Ba2AgO2F (R-3m)

This crystal was built from Ba2CuO2F (R-3m; itself a constructed crystal) by replacing Cu by Ag.

We optimised the atoms and lattice with plane-wave r2SCAN in our DFT code, keeping the symmetry. For comparison we relaxed it with the hybrid HSE06 (our DFT code).

Computing times, on virtual CPUs of a shared AMD EPYC server
Method | k-points | One run
r2SCAN (our DFT code) | 7×7×7 | 41 s on 1 CPU
r2SCAN (VASP) | 7×7×7 | not given
r2SCAN+rVV10 (VASP) | 7×7×7 | not given
TASK (VASP) | 7×7×7 | not given
DD-RSH-CAM (our DFT code) | 4×4×4 | 62 s on 1 CPU
HSE06 (our DFT code) | 4×4×4 | 38 s on 1 CPU
One run is the wall time to compute the 6-atom cell from scratch, at fixed geometry with those k-points, plus any analysis of its bands, orbitals and charges, which differs between methods. One run of DD-RSH-CAM (our DFT code) leaves out the run for its permittivity. Semilocal runs correct the energies, forces and stresses of HSE06 (our DFT code) for a coarse k-mesh, and a single run's time leaves them out.

For the thermal conductivity, force constants were fitted to randomly displaced supercells, with k-meshes of their own, for the phonons' Boltzmann equation with three-phonon, four-phonon and isotope scattering. The crystal is perfect, ordered and at its 0 K volume, and conduction and scattering by electrons are left out. With r2SCAN or PBEsol, half of about 90 measured crystals came within a fifth and nine in ten within a factor of 2, not counting the softest and most anharmonic, for which no value is given. Heat that tunnels between modes is added, by Wigner's formula. Where vibrations are sensitive to thermal motion, as here, PBEsol has typically come out a sixth too low. A learned potential lacks long-range dipole forces, and is typically 10 to 25% from DFT. The HSE06 k-mesh is coarse, which can put its gap about 0.05 eV off.

The crystal is trigonal (R-3m). Its primitive cell in POSCAR format:
Ba2AgO2F
1.0
-4.1858 0 0
2.0929 -3.625 0
2.0929 1.2083 8.9259
O F Ag Ba
2 1 1 2
Direct
0.1514 0.0757 0.2271
0.8486 0.9243 0.7729
0 0.5 0.5
0 0 0
0.4593 0.2297 0.689
0.5407 0.7703 0.311

At 0 K, r2SCAN finds no imaginary vibration at the zone centre.

Band gap (eV): r2SCAN gives 3.06, HSE06 gives 4.08
Formation energy (eV/atom): r2SCAN gives −2.479, HSE06 gives −2.352
Volume per atom (Å³): r2SCAN gives 22.57, HSE06 gives 22.84
Mean lattice thermal conductivity at 300 K (W/(m K)): r2SCAN gives 1.40

In r2SCAN the gap is indirect; the valence edge is mainly O p and Ag d. The hybrid DD-RSH-CAM in our DFT code disagrees on the band gap, giving 5.58 eV.